Relaxed point defects in Lu2MoO6 (C2/c)

Each is one defect in a periodic cell, named by the atoms that it adds and removes. Nearby atoms may have rearranged, and its site needn't be the most stable one. Unless it was free, the lattice is the bulk crystal's, which may come from another functional.

Lu in place of one O atom (Lu17Mo8O47, charge +2, atomic moments summing to 0.9 μB), loosely relaxed in r2SCAN:
72
Lattice="6.4243 5.4325 4.9706 -6.4243 5.4325 -4.9706 -3.3617 0 9.9644" pbc="T T T"
Lu -4.205 4.046 -3.09
O -3.419 5.977 -1.644
O -3.25 3.236 -1.238
O -0.983 2.623 -0.456
O -1.611 7.894 -0.514
Lu -5.238 6.694 -0.141
O -1.397 5.234 0.008
Mo -2.634 3.995 0.283
O -6.815 5.439 0.365
O -4.164 4.817 0.766
Lu -0.837 1.227 1.15
Lu -0.43 7.022 1.258
O -4.292 7.736 1.459
O -2.238 3.006 1.783
Lu -6.067 4.034 1.995
Lu 1.951 1.977 2.104
Mo 1.854 4.729 2.213
O -2.015 8.193 2.158
O 0.079 5.103 2.312
O -2.339 5.637 2.587
Mo -3.472 6.902 2.921
O -7.607 5.098 3.043
O 0.015 1.915 3.067
O 0.538 8.21 3.123
O -4.979 5.924 3.173
O 2.18 3.468 3.72
Lu -1.202 3.803 3.727
O 2.144 6.107 3.726
O -4.979 3.118 3.757
Lu -1.474 9.507 3.859
Lu -6.756 6.604 4.323
O -2.723 2.439 4.548
O -3.121 7.732 4.497
O 4.925 5.281 4.552
Mo 0.833 7.058 4.635
O -0.411 5.768 4.83
O -2.973 4.98 5.045
Mo -4.282 3.812 5.308
Lu 3.446 4.035 5.538
O -0.679 8.224 5.489
O -0.222 2.937 5.62
O -5.741 4.834 5.666
O -8.524 5.795 5.78
O 1.75 7.551 6.088
Lu -2.105 1.118 6.229
Lu -2.075 6.734 6.281
O -5.78 7.502 6.314
O 1.543 4.867 6.704
O -3.914 2.934 6.836
O 4.21 5.442 7.139
Mo 0.184 3.817 7.175
O -3.535 8.197 7.223
O -1.13 4.991 7.449
O -3.744 5.585 7.557
O -1.42 2.432 7.907
Mo -4.955 6.842 7.917
Lu 2.631 6.589 8.095
O -0.998 7.714 8.078
O 0.867 3.14 8.72
Lu -2.784 3.905 8.793
Lu -3.048 9.692 8.771
O 0.734 5.924 9.209
O 3.31 5.131 9.608
Mo -0.653 6.945 9.643
O -1.99 5.835 10.095
O -2.286 8.378 10.377
O -1.721 3.414 10.611
Lu 1.815 4.049 10.662
O 0.106 7.793 11.075
O 0.181 5.135 11.66
O 2.668 5.576 12.112
Lu 1.094 6.778 12.931

Lu in place of one O atom (Lu17Mo8O47, charge +4, atomic moments summing to 0.9 μB), loosely relaxed in r2SCAN:
72
Lattice="6.4243 5.4325 4.9706 -6.4243 5.4325 -4.9706 -3.3617 0 9.9644" pbc="T T T"
Lu -4.183 3.992 -3.13
O -3.283 6.043 -1.709
O -3.217 3.274 -1.261
O -1.549 7.849 -0.566
O -0.988 2.613 -0.411
Lu -5.291 6.704 -0.112
O -1.367 5.191 0.077
Mo -2.614 3.962 0.304
O -6.836 5.422 0.356
O -4.14 4.828 0.7
Lu -0.872 1.192 1.162
Lu -0.407 6.999 1.258
O -4.214 7.721 1.403
O -2.281 2.964 1.816
Lu 1.898 1.867 2.04
Lu -6.058 4.014 1.961
O -1.966 8.2 2.129
Mo 1.886 4.682 2.288
O 0.166 5.211 2.436
O -2.289 5.629 2.592
Mo -3.438 6.898 2.881
O -7.595 5.104 3.001
O 0.028 1.916 3.065
O -4.95 5.912 3.099
O 0.59 8.13 3.134
O 2.242 3.416 3.655
Lu -1.245 3.797 3.743
O -5.016 3.111 3.769
O 2.241 6.071 3.868
Lu -1.507 9.513 3.861
Lu -6.696 6.561 4.26
O -3.126 7.746 4.457
O -2.749 2.459 4.57
O 4.95 5.246 4.559
Mo 0.831 7.012 4.622
O -0.386 5.732 4.9
O -2.999 4.999 5.059
Mo -4.291 3.807 5.311
O -0.668 8.197 5.437
Lu 3.435 4.067 5.571
O -0.239 2.916 5.653
O -5.736 4.862 5.676
O -8.526 5.753 5.743
O 1.703 7.552 6.079
Lu -2.109 1.128 6.247
Lu -2.081 6.747 6.256
O -5.814 7.548 6.31
O 1.518 4.851 6.702
O -3.935 2.988 6.873
O 4.166 5.438 7.144
Mo 0.14 3.839 7.197
O -3.603 8.209 7.177
O -1.183 5.002 7.461
O -3.764 5.669 7.629
Mo -4.987 6.909 7.875
O -1.447 2.443 7.966
O -1.028 7.735 8.046
Lu 2.608 6.612 8.101
O 0.855 3.136 8.708
Lu -2.808 3.922 8.827
Lu -3.017 9.712 8.757
O 0.71 5.897 9.191
O 3.305 5.163 9.608
Mo -0.662 6.947 9.604
O -2 5.849 10.044
O -2.292 8.368 10.365
Lu 1.789 4.116 10.622
O -1.795 3.479 10.756
O 0.107 7.77 11.052
O 0.15 5.181 11.68
O 2.657 5.586 12.107
Lu 1.113 6.796 12.952

Mo in place of one O atom (Lu16Mo9O47, charge +2), loosely relaxed in r2SCAN:
72
Lattice="6.4243 5.4325 4.9706 -6.4243 5.4325 -4.9706 -3.3617 0 9.9644" pbc="T T T"
Lu -4.398 4.134 -3.103
O -5.933 5.395 -2.088
O -3.267 5.95 -1.88
O -3.188 3.187 -1.258
O -1.754 7.905 -0.674
O -0.794 2.615 -0.449
Lu -5.002 6.527 -0.437
O -1.433 5.199 -0.022
Mo -2.707 3.784 0.371
O -6.711 5.635 0.414
O -4.068 4.95 0.824
Mo -0.139 4.02 1
Lu -0.477 1.022 1.168
Lu -0.613 7.029 1.219
O -4.334 7.762 1.445
Lu -5.973 4.216 1.934
O -1.618 2.954 1.956
O -1.988 8.352 2.133
Mo 1.863 4.309 2.489
O 0.217 5.354 2.517
O -2.301 5.795 2.625
O -7.578 5.174 2.899
Mo -3.556 7.01 2.932
O 0.631 8.006 3.143
O -4.949 5.948 3.33
O -4.955 3.162 3.66
Lu -1.213 9.724 3.752
O 1.934 3.186 3.895
Lu -1.371 4.13 3.922
O 2.283 5.88 4.005
Lu -6.893 6.657 4.411
O -2.716 2.542 4.55
O -3.135 7.819 4.481
O 5.03 5.248 4.574
Mo 0.971 7.063 4.636
O -0.332 5.887 4.977
O -2.999 5.065 5.114
Mo -4.355 3.871 5.206
O -8.458 5.562 5.363
O -0.21 3.065 5.524
O -0.515 8.323 5.488
Lu 3.434 4.179 5.585
O -5.822 4.771 5.644
O 2.047 7.744 5.992
Lu -2.059 1.115 6.202
O -5.75 7.574 6.198
Lu -2.053 6.931 6.298
O -4.115 2.93 6.731
O 1.564 4.98 6.733
Mo 0.215 3.85 7.103
O 4.21 5.596 7.075
O -3.536 8.296 7.134
O -1.112 5.041 7.357
O -3.802 5.778 7.476
O -1.412 2.498 7.841
Mo -5.161 6.923 7.761
Lu 2.648 6.601 8.127
O -1.071 7.668 8.216
Lu -2.886 3.946 8.265
O 0.882 3.162 8.646
Lu -2.936 9.693 8.71
O 0.722 5.92 9.311
O 3.439 5.186 9.576
Mo -0.815 6.757 9.729
O -2.114 5.447 9.974
O -2.445 8.228 10.367
Lu 1.87 4.113 10.592
O -1.877 2.931 11.094
O -0.163 7.584 11.186
O 0.07 4.904 11.758
O 2.636 5.625 12.065
Lu 1.05 6.693 12.967

Mo in place of one O atom (Lu16Mo9O47, charge +4), loosely relaxed in r2SCAN:
72
Lattice="6.4243 5.4325 4.9706 -6.4243 5.4325 -4.9706 -3.3617 0 9.9644" pbc="T T T"
Lu -4.169 4.023 -3.055
O -3.597 5.884 -1.626
O -3.29 3.176 -1.19
O -1.007 2.595 -0.463
O -1.599 7.825 -0.533
Lu -5.182 6.66 -0.139
O -1.423 5.146 0.098
Mo -2.651 3.915 0.34
O -6.807 5.454 0.334
O -4.143 4.782 0.841
Lu -0.701 1.263 1.145
Lu -0.437 6.941 1.289
O -4.16 7.728 1.387
O -2.213 2.947 1.847
Lu -6.083 4.025 1.972
Mo 2.131 1.952 2.131
O -1.926 8.245 2.148
Mo 1.875 4.435 2.176
O 0.207 5.07 2.455
O -2.242 5.7 2.613
Mo -3.453 6.933 2.89
O 0.317 2.023 2.976
O -7.628 5.14 3.009
O -4.953 5.977 3.168
O 0.587 8.043 3.182
O 2.466 3.316 3.633
O -4.98 3.146 3.754
Lu -1.28 3.893 3.776
O 2.268 5.941 3.913
Lu -1.467 9.503 3.883
Lu -6.782 6.657 4.244
O -3.146 7.812 4.453
O -2.709 2.481 4.571
O 5.088 5.242 4.585
Mo 0.907 6.942 4.622
O -0.374 5.736 4.917
O -2.992 5.022 5.054
Mo -4.32 3.85 5.303
O -0.683 8.198 5.498
O -0.168 2.982 5.604
Lu 3.534 4.118 5.611
O -5.784 4.861 5.642
O -8.319 5.937 5.923
O 1.723 7.547 6.085
Lu -2.12 1.128 6.22
O -5.932 7.69 6.217
Lu -2.125 6.786 6.272
O 1.569 4.883 6.719
O -3.992 2.954 6.829
Mo 0.132 3.908 7.145
O -3.655 8.182 7.141
O 4.313 5.518 7.155
O -1.211 5.061 7.445
O -4.03 5.621 7.551
O -1.482 2.499 7.876
Mo -5.15 6.988 7.866
Lu 2.686 6.658 8.069
O -1.114 7.785 8.141
O 0.82 3.186 8.654
Lu -2.904 3.952 8.717
Lu -3.006 9.593 8.678
O 0.701 5.963 9.181
O 3.327 5.188 9.566
Mo -0.708 6.924 9.653
O -2.037 5.776 10.077
O -2.357 8.403 10.445
Lu 1.811 4.135 10.553
O -1.88 3.261 10.66
O 0.042 7.739 11.096
O 0.082 5.118 11.626
O 2.63 5.548 12.065
Lu 1.092 6.726 12.967

Mo in place of one O atom (Lu16Mo9O47, charge +6), loosely relaxed in r2SCAN:
72
Lattice="6.4243 5.4325 4.9706 -6.4243 5.4325 -4.9706 -3.3617 0 9.9644" pbc="T T T"
Lu -4.175 4.034 -3.104
O -3.452 6.104 -1.766
O -3.274 3.25 -1.23
O -1.006 2.63 -0.464
O -1.528 7.799 -0.543
O -1.471 5.259 -0.043
Lu -5.201 6.671 -0.041
Mo -2.616 3.949 0.305
O -6.821 5.458 0.355
O -4.125 4.83 0.755
Lu -0.802 1.222 1.097
Lu -0.426 6.957 1.317
O -4.25 7.796 1.471
O -2.169 3.008 1.822
Lu -6.071 4.037 1.987
Mo 1.933 2.027 2.127
O -1.963 8.234 2.14
Mo 1.879 4.512 2.266
O 0.173 5.027 2.404
O -2.248 5.712 2.577
Mo -3.451 6.937 2.917
O 0.301 1.878 2.967
O -7.625 5.099 3.05
O -4.937 5.931 3.132
O 0.589 8.095 3.161
O 2.363 3.294 3.677
O -5.046 3.118 3.786
Lu -1.362 3.949 3.805
O 2.215 5.965 3.843
Lu -1.476 9.516 3.88
Lu -6.733 6.599 4.269
O -3.127 7.778 4.485
O -2.751 2.477 4.563
O 5.033 5.233 4.566
Mo 0.89 7.013 4.624
O -0.374 5.771 4.877
O -3.006 5.01 5.042
Mo -4.319 3.81 5.307
O -0.638 8.207 5.481
O -0.183 2.971 5.56
Lu 3.485 4.118 5.635
O -5.724 4.896 5.716
O -8.366 6.001 5.897
O 1.777 7.575 6.06
Lu -2.131 1.123 6.223
Lu -2.045 6.74 6.244
O -5.996 7.587 6.415
O 1.557 4.9 6.72
O -3.953 2.958 6.851
Mo 0.185 3.837 7.141
O -3.742 8.118 7.127
O 4.26 5.506 7.16
O -1.149 4.989 7.412
O -3.762 5.643 7.62
O -1.426 2.438 7.884
Mo -4.984 6.854 7.933
Lu 2.628 6.627 8.088
O -1.155 7.745 8.105
O 0.834 3.147 8.702
Lu -2.8 3.882 8.717
Lu -3.033 9.588 8.661
O 0.674 5.939 9.2
O 3.303 5.166 9.578
Mo -0.716 6.937 9.641
O -2.021 5.786 10.1
O -2.346 8.415 10.427
Lu 1.771 4.124 10.551
O -1.82 3.272 10.684
O 0.063 7.768 11.079
O 0.091 5.109 11.659
O 2.627 5.529 12.068
Lu 1.099 6.755 12.931

Mo in place of one O atom (Lu16Mo9O47, charge +8), loosely relaxed in r2SCAN:
72
Lattice="6.4243 5.4325 4.9706 -6.4243 5.4325 -4.9706 -3.3617 0 9.9644" pbc="T T T"
Lu -3.994 4.151 -2.989
O -5.942 5.005 -2.091
O -3.237 5.889 -1.754
O -3.346 3.151 -1.189
O -1.248 7.743 -0.808
O -1.022 2.643 -0.663
Lu -5.22 6.692 -0.454
O -1.26 5.114 -0.046
Mo -2.623 4.004 0.227
O -6.839 5.531 0.576
O 0.785 8.657 0.622
O -4.07 4.947 0.734
Lu -0.352 1.955 1.169
Lu -0.332 6.762 1.217
Mo -0.372 10.037 1.246
O -3.982 7.615 1.361
O -2.177 3.121 1.753
Lu -5.858 3.988 1.85
O -1.487 8.641 1.814
Mo 1.987 3.917 2.177
O 0.65 5.061 2.368
O -2.067 5.837 2.453
Mo -3.58 6.718 2.849
O 0.313 2.59 3.026
O 0.697 7.682 3.113
O -5.144 5.861 3.166
O 2.608 3.143 3.702
Lu -1.169 4.04 3.711
O -5.073 3.063 3.815
Lu -1.35 9.573 4.03
O -3.061 7.864 4.105
O 2.536 5.908 4.273
O -2.674 2.676 4.436
O 5.152 4.998 4.606
Lu -6.898 6.885 4.556
Mo 1.035 6.877 4.638
O -3.07 5.227 4.767
O -0.252 5.676 4.925
Mo -4.317 3.978 5.181
O -0.577 8.181 5.436
Lu 3.218 4.146 5.504
O -8.69 5.718 5.479
O -0.093 2.948 5.647
O -5.828 4.946 5.573
Lu -2.159 1.355 6.069
Lu -2.075 6.775 6.101
O 1.782 7.691 6.122
O -6.02 7.763 6.377
O -3.994 3.055 6.662
O 1.618 4.853 6.824
O -3.587 8.18 6.753
O 4.611 5.748 6.917
Mo 0.132 3.87 7.169
O -3.875 5.677 7.325
O -1.192 5.062 7.354
Mo -5.15 6.862 7.713
O -1.476 2.447 7.865
Lu 2.796 6.763 7.943
O -1.107 8.18 8.161
Lu -3.047 9.351 8.39
Lu -2.881 4.034 8.582
O 0.79 3.15 8.709
O 0.749 5.961 9.09
O 3.379 5.312 9.453
Mo -0.565 7.025 9.509
O -2.005 6.025 9.757
Lu 1.822 4.201 10.427
O -1.888 3.125 10.537
O -0.111 7.666 11.12
O 0.007 4.949 11.694
O 2.753 5.559 12.096
Lu 1.049 6.671 12.954

Mo in place of one O atom (Lu16Mo9O47, charge +3, atomic moments summing to 0.9 μB), loosely relaxed in r2SCAN:
72
Lattice="6.4243 5.4325 4.9706 -6.4243 5.4325 -4.9706 -3.3617 0 9.9644" pbc="T T T"
Lu -4.173 4.071 -3.074
O -3.61 5.918 -1.612
O -3.294 3.196 -1.207
O -1.015 2.598 -0.465
O -1.587 7.853 -0.546
Lu -5.196 6.667 -0.16
O -1.43 5.151 0.09
Mo -2.659 3.919 0.331
O -6.809 5.441 0.344
O -4.153 4.772 0.842
Lu -0.681 1.262 1.151
Lu -0.436 6.938 1.268
O -4.163 7.711 1.391
O -2.229 2.94 1.835
Lu -6.087 4.025 1.979
Mo 2.122 2.008 2.136
O -1.923 8.228 2.149
Mo 1.885 4.446 2.215
O 0.185 5.064 2.422
O -2.263 5.676 2.613
Mo -3.462 6.913 2.894
O 0.236 2.01 3.014
O -7.628 5.14 3.007
O -4.964 5.971 3.185
O 0.572 8.053 3.189
O 2.425 3.343 3.697
O -4.965 3.148 3.753
Lu -1.241 3.848 3.752
O 2.259 5.964 3.892
Lu -1.461 9.496 3.88
Lu -6.805 6.66 4.286
O -3.137 7.799 4.452
O -2.701 2.469 4.571
O 5.069 5.252 4.579
Mo 0.891 6.945 4.621
O -0.373 5.722 4.904
O -2.981 5.014 5.055
Mo -4.307 3.849 5.307
O -0.686 8.188 5.505
O -0.177 2.971 5.622
Lu 3.544 4.096 5.608
O -5.779 4.853 5.644
O -8.341 5.925 5.863
O 1.719 7.54 6.085
Lu -2.112 1.124 6.23
O -5.858 7.679 6.185
Lu -2.139 6.776 6.284
O 1.575 4.876 6.712
O -3.982 2.944 6.826
O -3.616 8.195 7.146
Mo 0.137 3.907 7.152
O 4.321 5.503 7.154
O -1.201 5.064 7.45
O -4.012 5.612 7.534
Mo -5.148 6.995 7.847
O -1.485 2.5 7.888
Lu 2.7 6.648 8.067
O -1.091 7.787 8.143
O 0.826 3.187 8.654
Lu -2.903 3.959 8.732
Lu -3.01 9.606 8.697
O 0.718 5.966 9.178
O 3.333 5.178 9.569
Mo -0.693 6.924 9.655
O -2.038 5.794 10.049
O -2.356 8.407 10.45
Lu 1.813 4.124 10.571
O -1.883 3.279 10.66
O 0.04 7.751 11.099
O 0.093 5.117 11.615
O 2.633 5.557 12.072
Lu 1.082 6.729 12.965

Mo in place of one O atom (Lu16Mo9O47, charge +5, atomic moments summing to 0.9 μB), loosely relaxed in r2SCAN:
72
Lattice="6.4243 5.4325 4.9706 -6.4243 5.4325 -4.9706 -3.3617 0 9.9644" pbc="T T T"
Lu -4.177 4.068 -3.122
O -3.466 6.118 -1.785
O -3.269 3.266 -1.247
O -1.017 2.602 -0.461
O -1.584 7.785 -0.543
Lu -5.195 6.679 -0.075
O -1.434 5.187 0.028
Mo -2.625 3.924 0.317
O -6.808 5.454 0.352
O -4.121 4.834 0.76
Lu -0.78 1.198 1.106
Lu -0.425 6.95 1.294
O -4.232 7.769 1.468
O -2.193 2.97 1.836
Lu -6.058 4.045 1.984
Mo 1.914 2.071 2.122
O -1.949 8.219 2.15
Mo 1.887 4.514 2.294
O 0.168 5.04 2.397
O -2.258 5.692 2.598
Mo -3.453 6.925 2.925
O 0.244 1.845 2.987
O -7.615 5.12 3.022
O -4.943 5.937 3.162
O 0.591 8.085 3.161
O 2.312 3.306 3.731
O -5.014 3.118 3.766
Lu -1.321 3.92 3.787
O 2.23 5.969 3.856
Lu -1.469 9.517 3.874
Lu -6.765 6.615 4.298
O -3.126 7.785 4.49
O -2.739 2.476 4.572
O 5.018 5.22 4.557
Mo 0.89 7.005 4.619
O -0.37 5.763 4.884
O -2.982 5.011 5.048
Mo -4.296 3.816 5.296
O -0.633 8.207 5.482
O -0.194 2.961 5.594
Lu 3.491 4.09 5.626
O -5.733 4.863 5.679
O -8.391 5.967 5.845
O 1.783 7.579 6.049
Lu -2.109 1.124 6.23
Lu -2.047 6.757 6.253
O -5.941 7.561 6.346
O 1.548 4.889 6.722
O -3.969 2.973 6.85
O -3.682 8.166 7.146
Mo 0.163 3.851 7.159
O 4.256 5.482 7.153
O -1.168 5.011 7.432
O -3.809 5.66 7.605
O -1.451 2.461 7.902
Mo -5.008 6.913 7.873
Lu 2.651 6.63 8.081
O -1.119 7.764 8.105
O 0.829 3.155 8.704
Lu -2.841 3.903 8.739
Lu -3.014 9.631 8.682
O 0.697 5.94 9.197
O 3.318 5.171 9.581
Mo -0.701 6.931 9.635
O -2.023 5.798 10.067
O -2.359 8.419 10.422
Lu 1.79 4.123 10.559
O -1.839 3.292 10.683
O 0.039 7.753 11.085
O 0.107 5.086 11.656
O 2.635 5.557 12.069
Lu 1.087 6.751 12.932

Mo in place of one O atom (Lu16Mo9O47, charge +7, atomic moments summing to 0.9 μB), loosely relaxed in r2SCAN:
72
Lattice="6.4243 5.4325 4.9706 -6.4243 5.4325 -4.9706 -3.3617 0 9.9644" pbc="T T T"
Lu -3.971 4.189 -3.042
O -5.932 4.995 -2.104
O -3.229 5.917 -1.764
O -3.325 3.17 -1.22
O -1.238 7.754 -0.792
O -1.018 2.615 -0.636
Lu -5.215 6.692 -0.464
O -1.254 5.112 -0.05
Mo -2.607 3.988 0.222
O -6.85 5.548 0.567
O -4.063 4.937 0.711
Lu -0.359 1.796 1.168
Lu -0.34 6.775 1.217
Mo -0.347 9.961 1.253
O -4.015 7.622 1.36
O -2.17 3.11 1.744
Lu -5.858 3.993 1.818
O -1.548 8.604 1.859
Mo 1.958 3.904 2.187
O 0.623 5.055 2.382
O -2.081 5.834 2.448
Mo -3.58 6.734 2.845
O 0.311 2.56 2.996
O 0.711 7.667 3.093
O -5.132 5.863 3.154
O 2.589 3.159 3.723
Lu -1.16 4.028 3.685
O -5.067 3.087 3.799
Lu -1.405 9.612 3.999
O -3.086 7.864 4.129
O 2.532 5.918 4.283
O -2.67 2.674 4.421
O 5.166 4.986 4.628
Lu -6.906 6.886 4.572
Mo 1.022 6.878 4.627
O -3.047 5.227 4.772
O -0.268 5.68 4.916
Mo -4.287 3.972 5.17
O -8.574 5.704 5.414
O -0.581 8.201 5.394
O -0.106 2.954 5.634
Lu 3.231 4.171 5.552
O -5.763 4.972 5.579
Lu -2.174 1.366 6.07
Lu -2.066 6.797 6.108
O 1.774 7.698 6.109
O -6.003 7.776 6.382
O -3.965 3.061 6.666
O 1.584 4.872 6.822
O -3.574 8.205 6.778
O 4.512 5.715 6.963
Mo 0.114 3.869 7.167
O -3.851 5.696 7.349
O -1.21 5.058 7.354
Mo -5.129 6.879 7.723
O -1.472 2.451 7.866
Lu 2.805 6.746 7.923
O -1.099 8.153 8.121
Lu -3.007 9.398 8.414
Lu -2.888 4.022 8.608
O 0.784 3.174 8.711
O 0.72 5.972 9.101
O 3.337 5.328 9.497
Mo -0.585 7.038 9.52
O -2.004 6.011 9.773
O -1.896 3.119 10.549
Lu 1.793 4.205 10.462
O -2.499 8.613 10.545
O -0.071 7.68 11.12
O -0.021 4.948 11.715
O 2.74 5.581 12.114
Lu 1.031 6.669 12.969

Mo in place of one Lu atom (Lu39Mo21O120, charge +3), loosely relaxed in r2SCAN:
180
Lattice="9.786 -5.4325 -4.9938 -4.7435 -5.4325 -9.9528 3.3617 10.865 -9.9644" pbc="T T T"
O 6.374 0.391 -22.914
O 8.809 -0.25 -22.168
Lu 4.624 1.331 -21.807
Lu 7.135 -1.248 -21.117
O 3.391 3.205 -21.118
Lu 9.631 1.222 -20.572
O 5.379 -0.211 -20.423
O 5.682 2.565 -20.307
O 8.081 0.185 -19.593
Mo 4.072 3.956 -19.603
O 7.742 -2.552 -19.487
O 8.271 3.062 -19.427
Lu 3.825 -1.273 -19.329
O 2.568 4.905 -19.252
Lu 6.321 1.129 -18.719
O 1.905 2.209 -18.699
O 10.682 2.199 -18.723
Lu 6.301 -3.944 -18.643
O 1.88 -0.545 -18.13
O 4.336 3.086 -18.062
Lu 8.818 -1.277 -18.036
Lu 0.74 4.099 -17.984
O 4.555 0.228 -17.874
O 4.863 -2.536 -17.826
Mo 8.494 3.897 -17.817
O 4.587 -5.093 -17.31
Mo 3.261 -3.916 -17.101
O 7.244 -0.209 -17.073
O 6.926 2.56 -17.115
O 7.403 -3.039 -16.789
O 9.91 0.547 -16.783
Lu 2.988 1.249 -16.829
O -0.726 2.419 -16.772
O 1.749 5.973 -16.8
O 9.185 3.201 -16.268
Lu 5.52 -6.887 -16.173
O 1.084 -2.217 -16.215
Lu 5.483 -1.146 -16.193
O 1.755 3.188 -16.167
Lu 5.476 3.949 -16.211
O 1.027 0.538 -15.633
Lu 7.964 1.263 -15.582
O 3.526 -3.055 -15.54
O 3.713 -0.214 -15.352
O 4.034 2.566 -15.343
Mo 7.691 -3.894 -15.236
Mo -0.427 1.497 -15.237
O 11.895 5.193 -15.212
O 6.377 5.764 -15.051
O 4.279 -8.586 -15.023
O -1.749 0.329 -14.974
O 6.401 -5.108 -14.926
O 3.726 5.132 -14.915
O 3.785 -5.845 -14.83
O 6.403 0.235 -14.564
Mo 2.439 3.927 -14.64
Mo 2.315 -6.805 -14.517
O 6.067 -2.534 -14.538
O 6.718 -7.714 -14.376
O 6.595 3.085 -14.353
Lu 10.175 4.102 -14.406
O 0.846 -5.86 -14.258
O -1.536 -2.348 -14.304
Lu 2.152 -1.251 -14.327
O 9.072 -0.519 -14.271
O 0.947 4.895 -14.323
Mo 4.621 -9.863 -13.7
Lu 4.626 -3.921 -13.689
O 8.363 -3.159 -13.722
Lu 4.635 1.156 -13.702
O 0.248 2.22 -13.722
O 9.019 2.211 -13.7
Lu 4.619 6.921 -13.735
O 0.884 -3.148 -13.629
Lu 7.12 -1.24 -13.069
O 0.188 -0.504 -13.116
O 2.69 3.081 -13.079
O 8.358 4.899 -13.148
O 2.528 -7.714 -13.007
Mo 6.919 -6.806 -12.866
O 11.275 2.951 -12.897
O 3.164 8.315 -12.908
O 3.184 -2.535 -12.825
Mo -1.259 -1.484 -12.755
O 2.867 0.237 -12.85
Mo 6.85 3.943 -12.79
O 5.452 -5.845 -12.54
O -2.594 -0.324 -12.458
O 5.555 5.14 -12.545
O 4.964 -8.591 -12.37
O 2.839 -5.1 -12.434
O 11.007 0.37 -12.374
O 2.886 5.76 -12.409
Mo 1.578 6.943 -12.177
Mo 1.564 -3.877 -12.12
O 5.565 -0.191 -12.056
Mo 9.675 1.525 -12.141
O 5.247 2.584 -12.08
O -2.871 -2.878 -12.041
O 5.73 -3.053 -11.828
O 8.23 0.557 -11.753
Lu 1.312 1.284 -11.824
O 5.667 7.851 -11.844
O 0.097 -4.853 -11.742
O 7.288 -7.686 -11.352
O 7.532 3.218 -11.267
Lu 3.765 9.616 -11.262
Lu 3.725 -6.885 -11.22
O -0.579 -2.215 -11.229
Lu 3.807 -1.123 -11.205
O 0.077 3.226 -11.168
Lu 3.795 3.961 -11.203
O 8.165 -2.21 -11.124
O 7.423 -4.9 -10.657
O 7.453 6.004 -10.688
Lu -1.804 -4.089 -10.562
O 1.862 -3.03 -10.556
O -0.636 0.564 -10.615
Lu 6.281 1.294 -10.577
O 9.991 2.409 -10.597
O 1.868 7.851 -10.633
Mo 5.98 -3.899 -10.259
O 2.05 -0.193 -10.346
O 2.355 2.576 -10.346
Mo 5.993 6.958 -10.298
O 4.664 -5.086 -10.06
O 4.673 5.797 -10.046
O 2.04 -5.745 -9.918
O 10.134 -0.324 -9.855
O 2.049 5.143 -9.889
O 4.414 -2.525 -9.556
Mo 8.851 -1.528 -9.585
Mo 0.752 3.944 -9.635
O -3.557 -5.038 -9.452
O 4.743 0.228 -9.546
O 4.393 8.378 -9.544
Lu 0.515 -1.238 -9.336
O 4.882 3.071 -9.341
O 7.401 -0.548 -9.222
Lu 2.958 -3.914 -8.714
O -0.749 -3.167 -8.678
O 6.672 -3.228 -8.698
Lu 2.976 1.178 -8.712
O 7.334 2.213 -8.686
Lu 2.942 6.952 -8.713
O 6.608 -5.978 -8.15
Lu 5.452 -1.231 -8.065
O -1.396 -0.426 -8.104
O 1.002 3.093 -8.064
O 9.097 -2.397 -7.982
O 9.246 -5.265 -7.837
O 1.531 -2.538 -7.827
O 1.208 0.257 -7.848
Mo 5.148 3.944 -7.784
O 3.866 -5.751 -7.577
O 3.85 5.146 -7.537
O 1.209 -5.108 -7.428
Mo -0.109 -3.932 -7.169
O 3.531 2.584 -7.071
O 3.889 -0.189 -7.041
Lu 7.723 -4.187 -6.853
O 4.142 -3.028 -6.839
Lu -0.353 1.325 -6.841
O 6.563 0.527 -6.735
Lu 2.097 -1.095 -6.214
Lu 2.097 3.969 -6.21
O 6.691 -2.248 -6.08
O 5.828 -4.88 -5.639
O 0.066 -3.034 -5.63
Lu 4.552 1.324 -5.567
O 0.308 -0.195 -5.358
Mo 4.33 -3.92 -5.297
O 0.661 2.567 -5.307
O 2.681 -2.541 -4.61
O 2.983 0.25 -4.535
Lu -1.27 -1.258 -4.406
O 4.955 -3.169 -3.769
Lu 1.219 1.156 -3.69
Lu 3.684 -1.254 -3.073
O 2.156 -0.206 -1.981
